Relaxed structures: Fd-3m YIr2(111) on Fd-3m YRh2(111)

1 cell of YIr2(111) on 1 of YRh2(111), with [01-1] along [10-1]; the film is strained by −0.4% and −0.4% in the plane and +0.5% along its normal. The learned potential PET-MAD placed the film on the substrate, for up to three pairs of terminations. DFT then relaxed up to 6 Å on each side of the interface, with the rest of the substrate held and the rest of the film rigid, and the same atoms of each slab alone.

The interface (12 Ir, 12 Rh and 12 Y atoms), relaxed in r2SCAN+rVV10:
36
Lattice="5.2905 0 0 -2.6452 4.5817 0 0 0 38.4" pbc="T T F"
Rh 0.01 0.001 6.622
Y 0 3.045 7.074
Rh 1.336 0.755 8.68
Rh 3.96 0.768 8.674
Rh 2.638 3.037 8.668
Y 0 3.05 10.314
Rh 2.647 1.525 10.852
Y 2.645 4.577 11.338
Rh 2.645 0 13.01
Rh -1.323 2.291 13.01
Rh 1.323 2.291 13.01
Y 5.285 0.001 14.609
Rh -0.007 3.057 15.159
Y 2.646 1.524 15.712
Rh 0.003 1.524 17.317
Rh -1.321 3.814 17.323
Rh 1.322 3.81 17.319
Y 2.648 1.522 18.962
Ir 2.642 4.58 19.479
Y 0.005 3.047 20.043
Ir 1.324 0.756 21.656
Ir 3.973 0.755 21.666
Ir 2.648 3.049 21.655
Y -0.002 3.052 23.291
Ir 2.644 1.526 23.837
Y -2.64 4.574 24.373
Ir 2.637 0.005 26.017
Ir 1.314 2.291 26.017
Ir 3.965 2.288 26.01
Y 2.639 4.581 27.62
Ir -0.007 3.058 28.218
Y 2.641 1.53 28.619
Ir -0.003 1.499 30.347
Ir -1.349 3.842 30.349
Ir 1.351 3.833 30.342
Y 2.65 1.534 31.766

The strained slab of Fd-3m YIr2(111) alone (12 Ir and 6 Y atoms), relaxed in r2SCAN+rVV10:
18
Lattice="5.2905 0 0 -2.6452 4.5817 0 0 0 25.6" pbc="T T F"
Ir -2.626 4.569 6.706
Y -0.008 3.058 7.111
Ir 1.33 0.773 8.785
Ir 3.979 0.756 8.823
Ir 2.639 3.044 8.786
Y 0 3.055 10.409
Ir 2.65 1.526 10.961
Y -2.639 4.577 11.479
Ir 2.645 0.004 13.143
Ir -1.317 2.287 13.136
Ir 1.322 2.29 13.143
Y -2.643 4.58 14.746
Ir 0.002 3.057 15.343
Y 2.649 1.529 15.745
Ir 0.005 1.498 17.473
Ir -1.34 3.841 17.475
Ir 1.36 3.832 17.468
Y 2.658 1.533 18.892

The interface (12 Ir, 12 Rh and 12 Y atoms), relaxed in r2SCAN+rVV10:
36
Lattice="5.2905 0 0 -2.6452 4.5817 0 0 0 38.4" pbc="T T F"
Y 0.018 3.054 6.631
Rh 1.309 0.745 8.018
Rh 3.999 0.751 8.027
Rh 2.653 3.078 8.021
Y 0.001 3.056 9.757
Rh 2.645 1.528 10.099
Y -0.001 0 10.707
Rh 2.645 0 12.327
Rh -1.323 2.291 12.327
Rh 1.323 2.291 12.327
Y 5.286 0.004 13.949
Rh -0.009 3.06 14.478
Y 2.644 1.53 15.037
Rh 0.001 1.534 16.636
Rh -1.32 3.819 16.64
Rh 1.319 3.819 16.636
Y 2.644 1.532 18.285
Rh 5.286 0.006 18.783
Y 0.002 3.057 19.376
Ir 1.315 0.762 20.974
Ir 3.977 0.762 20.984
Ir 2.646 3.068 20.975
Y -0.003 3.061 22.622
Ir 2.643 1.533 23.138
Y 0.005 0.001 23.721
Ir 2.639 0.011 25.32
Ir -1.323 2.294 25.313
Ir 1.316 2.297 25.32
Y -0.003 0.004 26.988
Ir -0.004 3.064 27.491
Y 2.642 1.533 28.051
Ir -0.003 1.546 29.681
Ir -1.318 3.823 29.688
Ir 1.317 3.817 29.684
Y 2.649 1.531 31.343
Ir 0.001 0.018 31.749

The strained slab of Fd-3m YIr2(111) alone (12 Ir and 6 Y atoms), relaxed in r2SCAN+rVV10:
18
Lattice="5.2905 0 0 -2.6452 4.5817 0 0 0 25.6" pbc="T T F"
Y 0.003 3.061 6.73
Ir 1.304 0.756 8.142
Ir 2.645 3.084 8.142
Ir 3.994 0.758 8.161
Y -0.004 3.064 9.851
Ir 2.641 1.536 10.259
Y 0.003 0.004 10.872
Ir 2.64 0.013 12.461
Ir -1.322 2.296 12.454
Ir 1.317 2.299 12.461
Y -0.002 0.006 14.129
Ir -0.003 3.066 14.632
Y 2.643 1.535 15.192
Ir -0.002 1.547 16.822
Ir -1.316 3.825 16.828
Ir 1.318 3.819 16.825
Y 2.65 1.533 18.484
Ir 0.003 0.02 18.89

The interface (12 Ir, 12 Rh and 12 Y atoms), relaxed in r2SCAN+rVV10:
36
Lattice="5.2905 0 0 -2.6452 4.5817 0 0 0 38.4" pbc="T T F"
Rh 3.977 0.752 6.747
Rh 2.642 3.064 6.75
Rh 1.311 0.756 6.751
Y -0.003 3.051 7.918
Rh 2.647 1.525 8.825
Y 2.644 4.578 9.27
Rh -1.303 2.3 10.913
Rh 1.306 2.297 10.917
Rh 0.001 4.558 10.913
Y 0 0 12.55
Rh 0.003 3.054 13.106
Y 2.647 1.528 13.545
Rh -1.314 3.817 15.244
Rh 0 1.543 15.262
Rh 1.314 3.818 15.25
Y 2.65 1.534 16.667
Rh -2.64 4.577 17.409
Y -0.001 3.076 18.411
Ir 2.631 1.576 19.362
Y 0.005 0.028 20.03
Ir 2.653 0.022 21.51
Ir -1.315 2.317 21.531
Ir 1.322 2.325 21.544
Y -0.005 0.036 23.193
Ir -0.013 3.099 23.707
Y 2.641 1.563 24.231
Ir -0.013 1.576 25.888
Ir -1.335 3.862 25.888
Ir 1.315 3.86 25.881
Y 2.635 1.571 27.491
Ir -0.011 0.048 28.088
Y -0.008 3.102 28.49
Ir 1.347 0.823 30.213
Ir 3.938 0.832 30.22
Ir 2.638 3.071 30.218
Y 0.001 3.106 31.637
